Relaxed structures from a DFT study of gaseous Pd(acac)2; name: bis(acetylacetonato)palladium

They can include metastable forms and fragments. An ion may have rearranged or come apart. Learned potentials proposed many of the starting structures.

The neutral form of Pd(acac)2 (10 C, 14 H, 4 O and 1 Pd atoms, singlet), relaxed in ωB97X-D3(BJ):
29
pbc="F F F"
Pd 0 0 0
C 3.084 0.95 2.774
C 2.415 0.394 1.54
O 1.162 0.604 1.489
C 3.187 -0.285 0.581
C 2.695 -0.851 -0.608
C 3.648 -1.552 -1.548
O 1.487 -0.844 -1.004
H 4.164 0.752 2.792
H 2.909 2.036 2.817
H 2.614 0.508 3.666
H 4.255 -0.38 0.776
H 4.682 -1.547 -1.177
H 3.608 -1.058 -2.531
H 3.312 -2.59 -1.689
C -3.65 1.546 1.551
C -2.696 0.848 0.61
O -1.488 0.839 1.007
C -3.187 0.284 -0.581
C -2.414 -0.391 -1.542
C -3.083 -0.945 -2.778
O -1.161 -0.598 -1.492
H -3.607 1.052 2.533
H -3.315 2.585 1.693
H -4.683 1.54 1.181
H -4.255 0.379 -0.775
H -4.163 -0.75 -2.793
H -2.904 -2.03 -2.825
H -2.616 -0.497 -3.668

The cation of Pd(acac)2 (10 C, 14 H, 4 O and 1 Pd atoms, charge +1, doublet), relaxed in ωB97X-D3(BJ):
29
pbc="F F F"
Pd -0.075 0.012 0.016
C 3.157 1.025 -2.706
C 2.404 0.406 -1.57
O 1.203 0.678 -1.414
C 3.13 -0.501 -0.682
C 2.593 -1.205 0.482
C 3.521 -2.092 1.253
O 1.411 -1.095 0.846
H 3.584 0.237 -3.347
H 3.998 1.621 -2.314
H 2.49 1.666 -3.295
H 4.186 -0.67 -0.912
H 3.917 -2.881 0.592
H 4.381 -1.508 1.618
H 2.991 -2.547 2.099
C -3.514 2.08 -1.251
C -2.65 1.175 -0.419
O -1.436 1.093 -0.831
C -3.181 0.508 0.692
C -2.469 -0.357 1.534
C -3.148 -1.016 2.701
O -1.229 -0.666 1.413
H -4.541 2.132 -0.872
H -3.523 1.713 -2.289
H -3.073 3.088 -1.262
H -4.232 0.675 0.92
H -4.206 -0.734 2.776
H -3.064 -2.108 2.597
H -2.625 -0.732 3.627

The anion of Pd(acac)2 (10 C, 14 H, 4 O and 1 Pd atoms, charge -1, doublet), relaxed in ωB97X-D3(BJ):
29
pbc="F F F"
Pd 0 0.001 0
C 3.396 0.923 2.821
C 2.65 0.387 1.599
O 1.418 0.614 1.589
C 3.415 -0.299 0.621
C 2.936 -0.876 -0.583
C 3.961 -1.566 -1.483
O 1.759 -0.892 -1.011
H 4.475 0.707 2.798
H 3.244 2.012 2.88
H 2.955 0.48 3.728
H 4.486 -0.393 0.816
H 4.983 -1.538 -1.077
H 3.949 -1.08 -2.472
H 3.656 -2.615 -1.63
C -3.961 1.566 1.483
C -2.936 0.877 0.583
O -1.758 0.893 1.01
C -3.415 0.3 -0.622
C -2.65 -0.387 -1.6
C -3.396 -0.923 -2.82
O -1.418 -0.613 -1.589
H -3.949 1.079 2.471
H -3.655 2.614 1.631
H -4.983 1.539 1.077
H -4.486 0.394 -0.816
H -4.475 -0.707 -2.798
H -3.245 -2.013 -2.878
H -2.955 -0.483 -3.728
